Relaxed surfaces of La2WO6 (P31c)

Miller indices refer to the conventional cell with roughly a = 5.6 Å, c = 9.1 Å. A slab's termination, or an adsorbate's site, needn't be the most stable one. Unless it was free, the lattice is the bulk crystal's, which may come from another functional.

A (10-13) slab (20 La, 60 O and 10 W atoms), relaxed in r2SCAN with the first 36 atoms held:
90
Lattice="5.7166 0 0 2.8583 17.0979 0 0 0 29.0262" pbc="T T F"
W 2.858 1.123 12.267
O 4.69 11.963 12.303
O 6.175 16.363 12.293
La 2.858 16.386 12.38
O 2.378 2.971 12.555
La 5.717 3.228 12.628
O 3.316 7.057 12.725
O 7.223 11.24 12.715
La 5.717 7.12 12.789
O 4.038 14.527 13.341
O 4.365 1.427 13.436
O 5.236 9.696 13.595
O 1.221 5.282 13.738
O 6.937 13.838 13.734
O 1.832 0.704 13.848
La 2.858 9.627 13.854
O 4.038 4.593 14.131
W 2.858 6.088 14.311
O 3.316 12.063 14.746
W 2.858 13.92 14.72
O 1.832 7.662 14.755
La 5.717 12.085 14.833
O 8.095 15.768 15.008
La 5.717 16.026 15.08
La 2.858 2.82 15.242
O 6.175 2.756 15.178
O 4.365 6.94 15.167
O 6.896 10.227 15.793
O 4.365 14.224 15.889
O 2.378 5.396 16.048
O 4.079 0.981 16.19
O 4.079 9.537 16.186
La 5.717 5.327 16.307
O 7.549 13.502 16.301
O 1.18 0.292 16.584
W 5.717 1.788 16.764
O 3.873 15.901 7.856
O 4.538 4.681 8.242
O 6.989 14.825 8.27
O 6.601 6.826 8.408
O 1.406 3.997 8.767
O 3.532 13.19 8.802
W 2.914 14.873 9.031
La 5.745 16.585 9.125
W 5.886 5.402 9.178
La 5.691 1.839 9.284
O 7.962 16.705 9.782
La 2.73 7.724 10.28
O 6.325 11.269 10.296
La 3.004 4.152 10.437
O 4.528 6.239 10.359
O 4.429 15.341 10.364
O 3.607 1.667 10.45
O 5.352 3.731 10.512
La 2.816 11.855 10.626
O 1.403 5.84 10.791
O 7.909 14.181 10.815
O 4.053 9.685 11.057
O 1.15 1.13 11.159
O 6.782 8.816 11.523
La 5.748 13.947 11.732
W 5.705 10.41 11.878
O 4.609 3.419 17.039
O 6.126 7.853 17.227
O 5.213 11.593 17.192
W 5.666 9.784 17.314
O 6.187 15.866 17.265
La 2.812 7.865 17.378
O 1.524 2.696 17.451
La 2.81 11.888 17.875
La 2.708 15.422 17.99
O 4.071 6.036 18.282
O 7.214 9.974 18.378
La 2.823 0.7 18.524
O 1.041 5.319 18.524
O 5.265 1.378 18.567
O 4.56 9.311 18.757
O 4.179 13.626 18.79
O 7.012 13.5 18.955
O 4.409 16.109 19.447
O 3.135 3.618 19.508
La 5.476 3.692 19.512
W 5.622 14.535 19.647
O 2.247 7.271 19.722
La 5.606 7.292 19.666
O 6.885 16.013 19.718
W 2.685 5.395 19.892
O 4.236 5.635 20.842
O 1.386 5.018 21.055
O 5.477 14.05 21.272

A (0001) slab (16 La, 48 O and 8 W atoms), relaxed in r2SCAN with the first 38 atoms held:
72
Lattice="5.7166 0 0 0 9.9014 0 0 0 32.5816" pbc="T T F"
La 0 0 12.055
La 2.858 4.951 12.055
O 4.038 0.44 14.037
O 1.221 1.234 14.037
O 3.316 3.277 14.037
O 1.18 5.391 14.037
O 4.079 6.184 14.037
O 0.458 8.228 14.037
La 0 3.3 14.124
La 2.858 8.251 14.124
W 2.858 1.65 14.934
W 0 6.601 14.934
O 2.378 0.188 16.1
O 4.365 1.966 16.1
O 1.832 2.797 16.1
O 5.236 5.139 16.1
O 1.507 6.916 16.1
O 4.69 7.748 16.1
La 0 0 16.291
La 2.858 4.951 16.291
O 0.458 1.674 18.272
O 4.079 3.717 18.272
O 1.18 4.51 18.272
O 3.316 6.624 18.272
O 1.221 8.668 18.272
O 4.038 9.461 18.272
La 2.858 1.65 18.359
La 0 6.601 18.359
W 0 3.3 19.17
W 2.858 8.251 19.17
O 4.69 2.153 20.336
O 1.507 2.985 20.336
O 5.236 4.763 20.336
O 1.832 7.104 20.336
O 4.365 7.936 20.336
O 2.378 9.714 20.336
La 0 0 20.526
La 2.858 4.951 20.526
La 5.466 0.051 8.297
O 4.03 8.018 8.536
O 0.718 4.317 9.084
O 1.268 8.581 9.108
O 4.084 2.793 9.425
La 5.658 6.586 9.731
O 0.777 1.551 9.815
O 4.191 0.055 10.083
W 3.056 8.228 10.168
W 5.624 3.239 10.269
O 2.013 6.761 10.856
La 2.795 1.542 11.138
O 4.964 4.797 11.18
O 4.571 7.871 11.452
O 1.39 3.333 11.678
O 4.853 2.247 11.926
O 2.289 9.254 11.882
O 1.112 1.116 22.402
O 1.57 5.173 22.48
O 4.14 6.091 22.545
O 0.398 8.014 22.474
O 3.761 0.394 22.586
La 0.142 3.368 22.595
La 2.796 8.081 22.724
O 3.465 3.158 22.776
W 2.471 1.251 23.622
W 5.638 6.717 23.74
O 4.039 2.566 24.014
O 1.599 2.731 24.447
La 2.871 4.833 24.471
O 5.34 4.976 24.46
O 1.594 6.852 24.543
O 4.482 7.627 24.688
O 2.172 9.8 24.661

A (0001) slab (24 La, 72 O and 12 W atoms), relaxed in r2SCAN with the first 57 atoms held:
108
Lattice="9.9014 0 0 4.9507 8.5749 0 0 0 32.5816" pbc="T T F"
La 0 0 12.055
La 4.951 2.858 12.055
La 9.901 5.717 12.055
O 6.184 1.638 14.037
O 10.342 1.679 14.037
O 3.277 2.4 14.037
O 5.391 4.537 14.037
O 11.135 4.496 14.037
O 8.228 5.259 14.037
O 6.184 7.354 14.037
O 10.342 7.395 14.037
O 13.178 8.117 14.037
La 3.3 0 14.124
La 8.251 2.858 14.124
La 3.3 5.717 14.124
W 6.601 0 14.934
W 1.65 2.858 14.934
W 6.601 5.717 14.934
O 5.139 0.48 16.1
O 7.748 1.026 16.1
O 1.966 1.352 16.1
O 10.089 3.338 16.1
O 2.797 3.885 16.1
O 6.916 4.21 16.1
O 5.139 6.197 16.1
O 7.748 6.743 16.1
O 11.867 7.068 16.1
La 0 0 16.291
La 4.951 2.858 16.291
La 9.901 5.717 16.291
O 3.717 1.638 18.272
O 9.461 1.679 18.272
O 6.624 2.4 18.272
O 4.51 4.537 18.272
O 8.668 4.496 18.272
O 11.575 5.259 18.272
O 9.461 7.395 18.272
O 13.619 7.354 18.272
O 6.624 8.117 18.272
La 6.601 0 18.359
La 1.65 2.858 18.359
La 6.601 5.717 18.359
W 3.3 0 19.17
W 8.251 2.858 19.17
W 3.3 5.717 19.17
O 4.763 0.48 20.336
O 2.153 1.026 20.336
O 7.936 1.352 20.336
O 9.714 3.338 20.336
O 7.104 3.885 20.336
O 2.985 4.21 20.336
O 4.763 6.197 20.336
O 12.055 6.743 20.336
O 7.936 7.068 20.336
La 0 0 20.526
La 4.951 2.858 20.526
La 9.901 5.717 20.526
La 0 0 8.108
O 3.391 1.587 9.444
O 9.587 1.733 9.421
O 6.832 2.144 9.444
O 4.629 4.844 9.444
O 13.508 7.436 9.421
O 6.609 7.981 9.421
O 8.625 4.405 9.607
O 11.676 5.267 9.607
O 9.404 7.478 9.607
La 11.521 2.975 10.153
La 6.717 5.685 10.153
La 11.466 8.49 10.153
W 3.29 0.058 10.468
W 8.206 2.82 10.468
W 3.356 5.697 10.468
O 2.056 1.041 11.645
O 7.971 1.26 11.645
O 4.824 6.273 11.645
O 4.722 0.567 11.667
O 9.727 3.312 11.712
O 7.05 3.806 11.667
O 3.08 4.202 11.667
O 12.071 6.768 11.712
O 7.906 7.07 11.712
O 10.536 1.732 22.431
O 6.134 7.16 22.431
O 13.035 8.258 22.431
O 6.146 1.71 22.473
O 3.359 2.398 22.473
O 5.348 4.467 22.473
O 11.147 4.611 22.53
O 8.321 5.191 22.53
O 10.236 7.348 22.53
La 3.217 0.008 22.658
La 8.286 2.783 22.658
La 3.349 5.785 22.658
W 6.683 0.022 23.624
W 1.628 2.776 23.624
W 6.541 5.777 23.624
La 4.951 2.858 24.345
La 9.901 5.717 24.337
O 4.952 0.444 24.394
O 2.859 4.064 24.394
O 7.041 4.067 24.394
O 10.022 3.333 24.517
O 7.777 6.804 24.517
O 11.905 7.013 24.517
O 7.507 1.238 24.62
O 2.27 1.455 24.62
O 5.075 5.882 24.62
